Relaxed point defects in RuO3 (P6322)

Each is one defect in a periodic cell, named by the atoms that it adds and removes. Nearby atoms may have rearranged, and its site needn't be the most stable one. Unless it was free, the lattice is the bulk crystal's, which may come from another functional.

One Ru vacancy (O48Ru15, net moment 0.7 μB), relaxed in r2SCAN:
63
Lattice="-9.4424 0 0 4.7212 -8.1774 0 -2.3606 4.0887 8.68" pbc="T T T"
O 1.73 -8.092 0.03
O -0.877 -6.717 0.026
O -4.594 -5.454 0.027
O -0.721 -4.062 0.028
O 1.541 -2.679 0.018
O -5.524 -1.515 0.027
O -0.778 -1.396 0.026
O -7.789 -0.007 0.034
O -5.252 -4.286 0.063
Ru -0.018 -5.432 1.11
Ru -7.065 -1.404 1.112
Ru -2.305 -1.345 1.12
O 0.819 -6.744 2.168
O -1.549 -5.542 2.203
O 0.709 -4.099 2.193
O -6.236 -2.697 2.192
O -1.535 -2.654 2.19
O -8.59 -1.443 2.198
O -3.877 -1.413 2.169
O -6.338 -0.048 2.186
O -1.633 0.016 2.212
O -3.859 -6.865 2.251
O 3.152 -5.504 2.255
O -3.948 -4.047 2.282
Ru -4.649 -2.795 3.186
Ru -7.166 1.318 3.192
Ru -2.326 1.468 3.172
Ru -0.001 -2.732 3.292
O 1.538 -5.506 4.349
O -3.173 -2.632 4.34
O -5.557 -1.488 4.341
O -3.074 0.033 4.327
O -5.553 1.443 4.34
O -3.184 -5.526 4.357
O -5.413 -4.12 4.38
O -0.708 -4.099 4.35
O 1.518 -2.662 4.395
O -0.85 -1.428 4.378
O -7.777 -0.027 4.369
O -10.24 1.413 4.373
Ru -4.706 -5.482 5.427
Ru -0.001 -5.498 5.399
Ru -7.028 -1.387 5.421
Ru -2.421 -1.279 5.381
O -3.976 -4.125 6.546
O 0.672 -4.067 6.508
O -1.629 -2.751 6.469
O -6.237 -2.692 6.542
O -3.905 -1.441 6.508
O -6.337 0.001 6.504
O -1.674 -0.002 6.523
O -8.568 1.401 6.534
O -3.902 1.454 6.536
O -10.949 2.641 6.537
O -6.278 2.7 6.483
O 0.815 -1.497 6.608
Ru -0.177 -2.725 7.471
Ru -4.717 -2.797 7.586
Ru -6.991 1.386 7.561
Ru -2.351 1.374 7.621
O -0.871 -1.438 8.642
O -5.607 -1.239 8.628
O -5.49 1.502 8.655
